Relaxed structures from a DFT study of a regular O atom near the interface of amorphous HfO2 on amorphous InGaZnO4

They can include metastable forms and reference structures, such as a clean host or a free molecule. Learned potentials proposed many of the starting structures, and made any amorphous part.

A reaction's end (Ga20HHf40In20O160Zn20, charge +1), relaxed in HSE06:
261
Lattice="11 0 0 0 11 0 0 0 26.3517" pbc="T T T"
O 7.868 1.055 0.024
O 6.055 8.4 0.124
In 1.863 9.43 0.106
O 4.386 5.75 0.433
O 5.225 0.068 0.466
Ga 0.876 4.367 0.725
O 3.429 8.271 0.677
In 9.458 2.213 0.823
O 10.336 5.606 0.882
Zn 5.256 2.009 0.999
O 10.715 8.013 1.33
Zn 6.762 7.209 1.472
O 7.761 9.79 1.481
O 7.143 5.258 1.675
In 4.886 9.54 1.809
In 9.809 9.939 1.781
O 0.892 10.26 1.779
In 1.928 1.068 1.925
H 9.277 7.669 1.944
O 1.788 5.463 1.953
Zn 7.273 0.565 2.051
O 0.915 2.926 2.055
O 3.704 2.147 2.224
Ga 8.959 5.38 2.218
In 3.589 6.595 2.202
O 6.654 2.377 2.377
O 8.511 7.276 2.411
Ga 0.571 6.808 2.486
O 9.338 0.905 2.597
O 9.259 3.593 2.637
O 5.326 7.706 2.776
O 3.278 10.449 2.821
Zn 2.898 3.748 2.915
Zn 6.12 4.123 2.985
O 1.93 7.855 3.064
O 5.895 10.81 3.383
O 4.446 4.875 3.466
O 10.389 5.925 3.629
Ga 1.736 9.633 3.553
Zn 4.294 0.921 3.716
In 0.096 3.859 3.818
Zn 8.148 2.428 3.884
O 10.123 9.326 3.865
O 1.216 0.555 4.065
In 10.194 0.341 4.628
O 1.968 4.04 4.61
O 7.631 5.996 4.578
In 9.061 7.622 4.59
In 5.761 7.182 4.757
O 3.649 6.855 4.929
Ga 6.849 10.37 4.858
O 6.736 3.292 5.014
O 7.24 8.637 5.043
O 8.17 0.688 5.216
O 10.206 2.616 5.193
O 3.732 1.679 5.389
O 2.087 9.435 5.41
In 3.6 4.864 5.562
Ga 7.22 4.815 5.92
In 2.023 0.593 6.089
Zn 5.404 2.156 6.09
Ga 2.998 8.025 6.143
O 5.972 0.09 6.321
O 5.595 5.614 6.317
O 9.906 7.493 6.494
O 10.975 10.713 6.5
O 4.744 8.467 6.725
Zn 0.38 8.769 6.813
Ga 10.629 3.032 6.948
Ga 7.728 0.97 7.095
O 0.049 4.749 7.429
O 8.305 4.88 7.409
O 1.808 7.417 7.378
Ga 4.875 10.14 7.471
O 0.994 1.899 7.591
O 3.268 4.506 7.574
Ga 9.738 6.073 7.605
O 6.472 2.251 7.695
Zn 5.537 6.965 7.746
O 3.129 10.691 7.702
O 9.187 2.152 7.767
O 8.453 10.569 8.042
Zn 1.72 5.6 8.11
In 10.383 0.366 8.438
O 7.173 7.28 8.7
O 0.584 9.517 8.841
In 7.788 3.451 8.942
O 5.754 10.414 9.027
Zn 2.019 2.252 9.158
Ga 4.184 4.53 9.266
O 4.492 6.428 9.269
O 10.236 6.651 9.34
In 7.546 9.193 9.268
Ga 2.365 9.988 9.264
Zn 5.487 1.381 9.46
O 3.925 2.677 9.543
O 6.091 4.477 10.008
O 3.624 8.898 10.015
O 2.379 5.392 10.112
Ga 10.882 8.315 10.077
O 2.132 0.463 10.273
O 7.161 1.95 10.287
O 10.075 0.892 10.391
O 8.989 3.955 10.618
In 6.31 6.596 10.558
Ga 3.141 7.13 10.555
O 9.258 9.008 10.594
Ga 9.601 5.681 10.797
O 1.347 2.747 10.94
O 1.378 7.895 11.072
O 6.468 8.774 11.083
Ga 4.897 9.828 11.123
O 5.01 0.655 11.296
In 8.317 0.681 11.381
Zn 0.63 0.611 11.555
In 3.365 1.84 11.569
Ga 1.685 4.399 11.635
O 8.153 6.43 11.619
Zn 6.761 3.363 11.703
O 10.979 5.2 11.909
O 4.529 6.729 11.875
O 3.474 3.913 12.146
In 9.842 3.246 12.487
In 8.569 8.448 12.538
O 0.275 9.949 12.565
O 4.227 9.409 12.802
O 7.916 2.176 12.897
Ga 4.444 5.22 12.891
Ga 1.034 8.324 12.96
O 8.079 10.509 13.015
O 10.761 1.567 13.189
O 6.168 4.532 13.161
O 2.626 1.021 13.318
O 10.372 7.481 13.345
O 1.993 6.703 13.449
Zn 5.521 8.27 13.518
O 1.153 3.916 13.592
Zn 7.742 5.805 13.725
O 7.225 7.643 13.84
O 9.373 4.614 13.998
Zn 10.264 10.724 13.952
Hf 0.214 5.73 14.125
Zn 3.251 10.328 14.147
Hf 1.418 2.121 14.463
Hf 7.415 0.978 14.634
O 4.244 5.521 14.717
O 1.834 8.859 14.743
O 5.649 2.267 15.086
Hf 2.976 7.146 15.265
O 4.708 8.209 15.344
Hf 5.659 4.247 15.401
O 8.955 10.895 15.39
O 0.655 0.317 15.515
O 8.432 2.365 15.719
O 7.334 5.205 15.685
O 6.079 10.838 15.726
O 2.866 2.615 15.844
O 1.636 5.673 15.821
O 0.094 2.792 15.939
O 10.193 6.017 15.911
O 3.333 10.742 16.057
Hf 9.175 4.277 16.199
Hf 4.511 1.264 16.524
Hf 9.995 1.161 16.572
Hf 1.31 9.74 16.712
Hf 5.837 9.045 16.784
O 7.509 8.048 16.942
O 2.396 7.861 17.139
O 10.801 8.265 17.134
O 5.38 4.303 17.34
Hf 0.589 6.413 17.433
Hf 1.752 3.349 17.474
O 10.874 4.342 17.653
O 10.473 10.608 17.823
O 5.092 7.424 17.932
O 5.843 1.483 18.039
O 8.305 4.625 17.973
Hf 9.04 8.759 18.136
Hf 6.745 6.117 18.151
O 9.331 1.985 18.3
O 3.464 2.285 18.256
O 2.253 10.261 18.358
O 2.097 5.147 18.543
O 5.091 9.938 18.52
O 7.954 10.404 18.559
O 1.029 1.981 18.663
Hf 3.538 8.51 19.011
Hf 5.209 3.225 19.139
O 8.125 7.189 19.201
Hf 9.822 3.783 19.304
O 10.591 6.135 19.322
Hf 9.668 0.425 19.637
Hf 6.302 0.264 19.731
Hf 2.547 0.848 19.675
O 5.844 5.297 19.706
O 1.672 7.774 19.699
O 9.979 8.941 19.98
O 6.828 2.523 20.164
O 4.548 1.285 20.369
Hf 1.377 5.766 20.356
O 0.51 0.173 20.619
O 8.653 4.791 20.562
O 2.979 9.926 20.626
O 0.422 4.035 20.727
O 4.262 7.615 20.672
O 9.704 2.199 20.75
O 4.16 3.847 20.779
O 8.097 0.175 20.91
Hf 9.261 6.711 20.906
Hf 0.796 9.124 21.037
O 2.266 2.003 21.382
O 5.973 9.933 21.441
Hf 4.669 5.732 21.576
Hf 7.501 3.583 21.72
O 0.166 7.022 21.749
Hf 0.378 2.248 21.866
O 7.901 7.839 21.861
O 2.546 5.926 21.974
Hf 4.168 9.234 22.245
Hf 4.116 2.352 22.294
O 6.505 5.247 22.287
Hf 7.873 9.787 22.369
O 2.068 8.685 22.623
O 10.08 9.538 22.582
O 4.03 0.235 22.841
O 6.154 2.436 22.876
O 8.953 5.677 22.892
O 5.056 7.42 23.118
O 8.702 2.943 23.221
O 4.155 4.301 23.195
Hf 1.539 6.94 23.424
O 0.612 0.843 23.468
O 0.388 3.407 23.531
Hf 7.245 6.751 23.565
O 8.522 0.176 23.951
O 7.218 8.793 24.097
O 3.26 2.155 24.279
Hf 9.71 4.436 24.325
Hf 10.38 10.44 24.343
O 6.136 0.307 24.547
Hf 7.341 1.969 24.514
O 0.107 6.034 24.609
O 3.903 9.307 24.572
O 2.957 6.33 24.695
Hf 4.155 0.29 24.845
O 5.899 5.853 24.893
Hf 1.206 2.079 25.013
O 0.647 8.643 24.97
Hf 3.981 4.364 25.152
O 8.482 6.428 25.273
Hf 4.563 7.425 25.305
O 8.264 3.581 25.596
O 5.542 3.073 25.741
Hf 10.141 7.319 25.84
O 9.289 9.279 25.778
Hf 7.277 10.015 25.782
O 10.793 0.801 25.951
O 10.755 3.345 25.957
O 2.251 3.718 25.999
O 2.419 0.478 26.114
Zn 6.786 4.706 26.207
